Relaxed point defects in ZnBeGe2N4 (I-4)

Each is one defect in a periodic cell, named by the atoms that it adds and removes. Nearby atoms may have rearranged, and its site needn't be the most stable one. Unless it was free, the lattice is the bulk crystal's, which may come from another functional.

One interstitial Mn atom (Be8Ge16MnN32Zn8, net moment 3 μB), relaxed in r2SCAN with the lattice free:
65
Lattice="-8.7913 0.0316 -0.0463 4.3338 4.3957 -8.6653 0.1554 -17.6571 17.3713" pbc="T T T"
Mn 2.386 2.753 -6.479
Be -4.053 2.254 -6.368
N -3.341 -0.998 -3.24
N 1.057 -0.987 -3.184
N -5.446 0.985 -3.165
N -1.059 1.023 -3.206
Be -2.195 0.014 -2.221
Be 2.19 -0.019 -2.158
N -5.591 -1.129 -1.246
N -1.191 -1.138 -1.223
Ge -2.253 -2.255 -0.185
Zn -4.394 0.026 -0.073
Ge 2.22 -2.215 -0.03
N -1.245 -3.304 1.046
N -3.417 -1.345 0.954
N -5.532 -3.219 1.08
N -7.586 -1.156 1.111
Be -4.448 -2.194 2.048
Be 0.071 -6.546 2.131
Ge -2.201 -4.485 2.111
Ge 2.262 -4.452 2.14
Be 4.349 -6.544 2.157
N -0.95 -5.457 3.15
N -5.367 -5.429 3.126
N -7.635 -3.383 3.139
N -3.315 -3.352 3.13
N -3.498 -7.485 3.183
Zn 2.26 -6.625 4.331
Ge -8.735 -4.367 4.278
Ge -4.341 -4.389 4.3
Zn -2.125 -6.553 4.367
N -5.387 -7.785 5.441
N -1.01 -7.834 5.436
N -3.277 -9.797 5.475
N 1.209 -9.841 5.535
Ge 0.042 -6.624 6.444
Be -2.132 -8.815 6.464
Be 2.286 -8.838 6.464
Ge -4.327 -6.6 6.456
N -7.567 -7.705 7.337
N -5.491 -9.9 7.434
N -1.12 -9.972 7.459
N -3.135 -7.658 7.473
Ge -2.123 -11.03 8.627
Ge 2.267 -10.962 8.606
Zn -4.301 -8.8 8.638
Zn 0.06 -8.816 8.613
Zn 4.423 -13.287 8.76
N -5.415 -11.828 9.746
N -7.631 -10.001 9.741
N -1.04 -12.013 9.791
N -3.152 -9.995 9.794
Ge -2.066 -13.195 10.815
Ge -6.566 -12.744 10.871
N -0.881 -14.274 11.816
N -3.276 -12.149 11.815
N -4.882 -14.642 12.076
Zn -2.022 -15.433 13.02
Ge -4.2 -13.263 13.017
Ge 0.13 -13.22 12.985
Zn -6.451 -15.454 13.164
Ge -4.227 -15.432 15.153
Ge 0.136 -15.441 15.191
N -7.487 -16.495 16.165
N -3.035 -16.495 16.158
